Relaxed structures: P63/mmc AgCoO2(0001) on P63/mmc MoSe2(0001)

4 cells of AgCoO2(0001) on 3 of MoSe2(0001), with [11-20] along [1-100]; the film is strained by +0.5% and +0.5% in the plane and +0.1% along its normal. The learned potential PET-MAD placed the film on the substrate, for up to three pairs of terminations. DFT then relaxed up to 6 Å on each side of the interface, with the rest of the substrate held and the rest of the film rigid, and the same atoms of each slab alone.

The strained slab of P63/mmc AgCoO2(0001) alone (16 Ag, 16 Co and 32 O atoms), relaxed in r2SCAN+rVV10:
64
Lattice="0 5.733 0 -4.9649 -2.8665 0 0 0 38.4" pbc="T T F"
Ag -0.317 1.936 7.337
Ag -0.318 4.802 7.337
O -4.344 -2.368 9.055
O -1.809 -0.935 9.08
O -4.344 0.498 9.055
O -1.809 1.932 9.08
Co -3.487 -0.935 9.993
Co -1.011 0.498 10.034
Co -3.487 1.931 9.993
Co -1.011 3.365 10.034
O -2.673 0.498 10.96
O -0.168 1.932 10.974
O -2.673 3.365 10.96
O -0.168 4.798 10.974
Ag -2.66 0.498 13.071
Ag -0.178 1.931 13.071
Ag -2.66 3.365 13.071
Ag -0.178 4.798 13.071
O -2.66 0.499 15.178
O -0.178 1.932 15.178
O -2.66 3.366 15.178
O -0.178 4.799 15.178
Co -3.487 -0.933 16.135
Co -1.005 0.5 16.135
Co -3.487 1.933 16.135
Co -1.005 3.366 16.135
O -4.315 -2.366 17.092
O -1.833 -0.933 17.092
O -4.315 0.5 17.092
O -1.833 1.933 17.092
Ag -4.313 -2.364 19.199
Ag -1.83 -0.93 19.199
Ag -4.312 0.503 19.199
Ag -1.83 1.936 19.199
O -4.312 -2.365 21.306
O -1.83 -0.932 21.306
O -4.312 0.502 21.306
O -1.83 1.935 21.306
Co -3.486 -0.933 22.263
Co -1.003 0.501 22.263
Co -3.486 1.934 22.263
Co -1.003 3.367 22.263
O -2.659 0.5 23.22
O -0.176 1.933 23.22
O -2.659 3.366 23.22
O -0.176 4.799 23.22
Ag -2.66 0.498 25.328
Ag -0.178 1.931 25.328
Ag -2.66 3.365 25.328
Ag -0.178 4.798 25.328
O -2.646 0.498 27.42
O -0.197 1.931 27.438
O -2.646 3.364 27.42
O -0.197 4.798 27.438
Co -3.494 -0.934 28.34
Co -3.494 1.932 28.34
Co -1.005 0.498 28.395
Co -1.005 3.365 28.395
O -4.288 -2.367 29.29
O -1.865 -0.935 29.333
O -4.288 0.499 29.29
O -1.865 1.931 29.333
Ag -2.815 0.51 31.012
Ag -2.815 3.376 31.012
